Relaxed structures from a DFT study of the reaction SiH2* → SiH* + H* (decomposition of an adsorbed fragment; the group's H moves to a surface Si atom that is two bonds from its site) bridging the two atoms of one dimer (Si and Si) on otherwise clean Si(001)-2×1, with one C atom just under the site

They can include metastable forms and reference structures, such as a clean host or a free molecule. Learned potentials proposed many of the starting structures, and made any amorphous part.

A slab (CH34Si112), relaxed in r2SCAN+rVV10 with the first 64 atoms held:
147
Lattice="15.3748 0 0 0 15.3748 0 0 0 25" pbc="T T F"
H 1.922 0.789 6
H 5.766 0.789 6
H 9.609 0.789 6
H 13.453 0.789 6
H 1.922 3.055 6
H 5.766 3.055 6
H 9.609 3.055 6
H 13.453 3.055 6
H 1.922 4.633 6
H 5.766 4.633 6
H 9.609 4.633 6
H 13.453 4.633 6
H 1.922 6.899 6
H 5.766 6.899 6
H 9.609 6.899 6
H 13.453 6.899 6
H 1.922 8.476 6
H 5.766 8.476 6
H 9.609 8.476 6
H 13.453 8.476 6
H 1.922 10.742 6
H 5.766 10.742 6
H 9.609 10.742 6
H 13.453 10.742 6
H 1.922 12.32 6
H 5.766 12.32 6
H 9.609 12.32 6
H 13.453 12.32 6
H 1.922 14.586 6
H 5.766 14.586 6
H 9.609 14.586 6
H 13.453 14.586 6
Si 1.922 1.922 6.968
Si 5.766 1.922 6.968
Si 9.609 1.922 6.968
Si 13.453 1.922 6.968
Si 1.922 5.766 6.968
Si 5.766 5.766 6.968
Si 9.609 5.766 6.968
Si 13.453 5.766 6.968
Si 1.922 9.609 6.968
Si 5.766 9.609 6.968
Si 9.609 9.609 6.968
Si 13.453 9.609 6.968
Si 1.922 13.453 6.968
Si 5.766 13.453 6.968
Si 9.609 13.453 6.968
Si 13.453 13.453 6.968
Si 0 1.922 8.327
Si 3.844 1.922 8.327
Si 7.687 1.922 8.327
Si 11.531 1.922 8.327
Si 0 5.766 8.327
Si 3.844 5.766 8.327
Si 7.687 5.766 8.327
Si 11.531 5.766 8.327
Si 0 9.609 8.327
Si 3.844 9.609 8.327
Si 7.687 9.609 8.327
Si 11.531 9.609 8.327
Si 0 13.453 8.327
Si 3.844 13.453 8.327
Si 7.687 13.453 8.327
Si 11.531 13.453 8.327
Si 3.903 0.003 9.686
Si 7.662 0.001 9.686
Si 11.565 0.008 9.706
Si 7.628 3.829 9.653
Si 11.551 3.845 9.686
Si 15.332 3.843 9.677
Si 3.878 3.85 9.69
Si 0.004 7.69 9.687
Si 3.925 7.679 9.683
Si 7.673 7.703 9.658
Si 11.596 7.682 9.684
Si 3.845 11.537 9.676
Si 7.635 11.528 9.69
Si 11.544 11.527 9.696
Si 15.29 11.525 9.696
Si 15.343 15.372 9.687
Si 1.942 0.001 10.936
Si 9.563 3.833 10.916
Si 1.912 3.856 10.944
Si 1.979 7.682 10.947
Si 9.622 7.692 10.917
Si 1.878 11.534 10.939
Si 9.598 0.019 10.985
Si 9.589 11.521 10.975
Si 5.795 0.011 11.147
Si 5.779 3.85 11.131
Si 13.446 3.827 11.119
Si 5.826 7.676 11.132
Si 13.494 7.696 11.126
Si 5.725 11.557 11.114
Si 13.399 11.502 11.183
Si 13.465 15.367 11.154
Si 9.455 5.763 12.193
Si 1.925 1.925 12.255
Si 9.576 1.959 12.311
Si 2.038 5.767 12.292
Si 1.908 9.611 12.262
Si 9.582 9.578 12.292
Si 1.906 13.456 12.267
Si 9.584 13.454 12.287
Si 6.097 5.748 12.533
Si 13.511 5.766 12.484
Si 5.721 9.633 12.485
Si 5.75 13.463 12.548
Si 5.77 1.943 12.552
Si 13.45 1.92 12.555
Si 13.411 9.559 12.617
Si 13.43 13.441 12.573
C 7.89 5.779 13.339
Si 11.398 5.741 13.555
Si 7.726 9.639 13.717
Si 3.739 1.824 13.779
Si 11.397 1.866 13.783
Si 0.119 2.036 13.795
Si 0.164 5.655 13.792
Si 3.957 5.865 13.804
Si 3.734 9.515 13.781
Si 0.108 9.691 13.817
Si 0.095 13.341 13.814
Si 7.77 13.385 13.811
Si 11.388 13.528 13.824
Si 3.724 13.571 13.799
Si 7.748 2.173 13.885
Si 11.339 9.449 13.911
Si 8.161 7.4 14.391
Si 0.99 0.001 14.531
Si 2.935 3.883 14.517
Si 1.043 7.671 14.537
Si 2.852 11.537 14.535
Si 8.662 0.095 14.57
Si 10.462 11.504 14.568
Si 8.45 4.429 14.681
Si 10.799 3.888 14.792
Si 10.502 7.397 14.929
Si 10.875 0.027 15.194
Si 0.703 3.849 15.248
Si 3.285 7.68 15.226
Si 8.244 11.474 15.186
Si 3.216 0.016 15.253
Si 0.628 11.52 15.262
H 11.157 4.031 16.238
Si 8.781 6.277 16.286
H 8.556 6.361 17.758

A slab (CH34Si112), relaxed in r2SCAN+rVV10 with the first 64 atoms held:
147
Lattice="15.3748 0 0 0 15.3748 0 0 0 25" pbc="T T F"
H 1.922 0.789 6
H 5.766 0.789 6
H 9.609 0.789 6
H 13.453 0.789 6
H 1.922 3.055 6
H 5.766 3.055 6
H 9.609 3.055 6
H 13.453 3.055 6
H 1.922 4.633 6
H 5.766 4.633 6
H 9.609 4.633 6
H 13.453 4.633 6
H 1.922 6.899 6
H 5.766 6.899 6
H 9.609 6.899 6
H 13.453 6.899 6
H 1.922 8.476 6
H 5.766 8.476 6
H 9.609 8.476 6
H 13.453 8.476 6
H 1.922 10.742 6
H 5.766 10.742 6
H 9.609 10.742 6
H 13.453 10.742 6
H 1.922 12.32 6
H 5.766 12.32 6
H 9.609 12.32 6
H 13.453 12.32 6
H 1.922 14.586 6
H 5.766 14.586 6
H 9.609 14.586 6
H 13.453 14.586 6
Si 1.922 1.922 6.968
Si 5.766 1.922 6.968
Si 9.609 1.922 6.968
Si 13.453 1.922 6.968
Si 1.922 5.766 6.968
Si 5.766 5.766 6.968
Si 9.609 5.766 6.968
Si 13.453 5.766 6.968
Si 1.922 9.609 6.968
Si 5.766 9.609 6.968
Si 9.609 9.609 6.968
Si 13.453 9.609 6.968
Si 1.922 13.453 6.968
Si 5.766 13.453 6.968
Si 9.609 13.453 6.968
Si 13.453 13.453 6.968
Si 0 1.922 8.327
Si 3.844 1.922 8.327
Si 7.687 1.922 8.327
Si 11.531 1.922 8.327
Si 0 5.766 8.327
Si 3.844 5.766 8.327
Si 7.687 5.766 8.327
Si 11.531 5.766 8.327
Si 0 9.609 8.327
Si 3.844 9.609 8.327
Si 7.687 9.609 8.327
Si 11.531 9.609 8.327
Si 0 13.453 8.327
Si 3.844 13.453 8.327
Si 7.687 13.453 8.327
Si 11.531 13.453 8.327
Si 11.572 0.001 9.696
Si 15.329 0.003 9.695
Si 7.647 3.836 9.669
Si 11.557 3.85 9.69
Si 15.33 3.845 9.682
Si 3.884 3.856 9.696
Si 3.93 7.675 9.689
Si 7.664 7.699 9.658
Si 11.584 7.677 9.694
Si 15.371 7.683 9.694
Si 3.857 11.533 9.682
Si 7.626 11.534 9.68
Si 11.544 11.534 9.688
Si 15.308 11.533 9.68
Si 3.883 15.368 9.671
Si 7.658 15.369 9.675
Si 1.931 0.002 10.935
Si 1.912 3.857 10.947
Si 9.585 3.864 10.95
Si 1.979 7.682 10.947
Si 9.602 7.709 10.929
Si 1.887 11.533 10.937
Si 9.575 11.547 10.947
Si 9.606 15.366 10.954
Si 13.445 3.837 11.133
Si 5.792 3.861 11.143
Si 5.832 7.664 11.149
Si 13.482 7.682 11.143
Si 5.736 11.531 11.13
Si 13.424 11.538 11.143
Si 5.772 15.344 11.107
Si 13.45 0.018 11.176
Si 9.569 9.622 12.242
Si 1.906 1.924 12.258
Si 9.609 1.928 12.255
Si 2.037 5.769 12.295
Si 9.521 5.804 12.27
Si 1.93 9.612 12.263
Si 1.906 13.456 12.263
Si 9.584 13.453 12.296
Si 5.713 1.894 12.472
Si 13.48 5.752 12.534
Si 5.763 9.608 12.518
Si 13.47 9.61 12.542
Si 5.753 13.445 12.548
Si 13.404 1.953 12.596
Si 6.102 5.753 12.587
Si 13.434 13.454 12.569
C 7.903 5.741 13.466
Si 7.704 1.969 13.72
Si 11.393 5.708 13.714
Si 7.783 9.556 13.746
Si 11.406 9.602 13.739
Si 3.727 1.807 13.772
Si 0.099 2.041 13.804
Si 11.332 1.973 13.84
Si 0.162 5.654 13.798
Si 3.947 5.868 13.818
Si 3.754 9.506 13.789
Si 0.125 9.706 13.807
Si 0.098 13.342 13.81
Si 7.764 13.309 13.834
Si 3.724 13.565 13.792
Si 11.4 13.579 13.832
Si 8.617 4.102 14.157
Si 0.985 0.005 14.528
Si 2.943 3.873 14.516
Si 8.314 7.349 14.515
Si 1.041 7.676 14.532
Si 2.859 11.528 14.531
Si 10.466 11.566 14.541
Si 8.69 15.36 14.55
Si 10.703 7.645 14.825
Si 10.728 3.923 15.084
Si 10.893 0.067 15.215
Si 0.714 3.849 15.25
Si 3.279 7.682 15.244
Si 8.257 11.414 15.226
Si 3.212 0.006 15.255
Si 0.636 11.525 15.266
Si 9.264 7.369 16.64
H 8.941 8.572 17.448
H 9.426 6.153 17.473
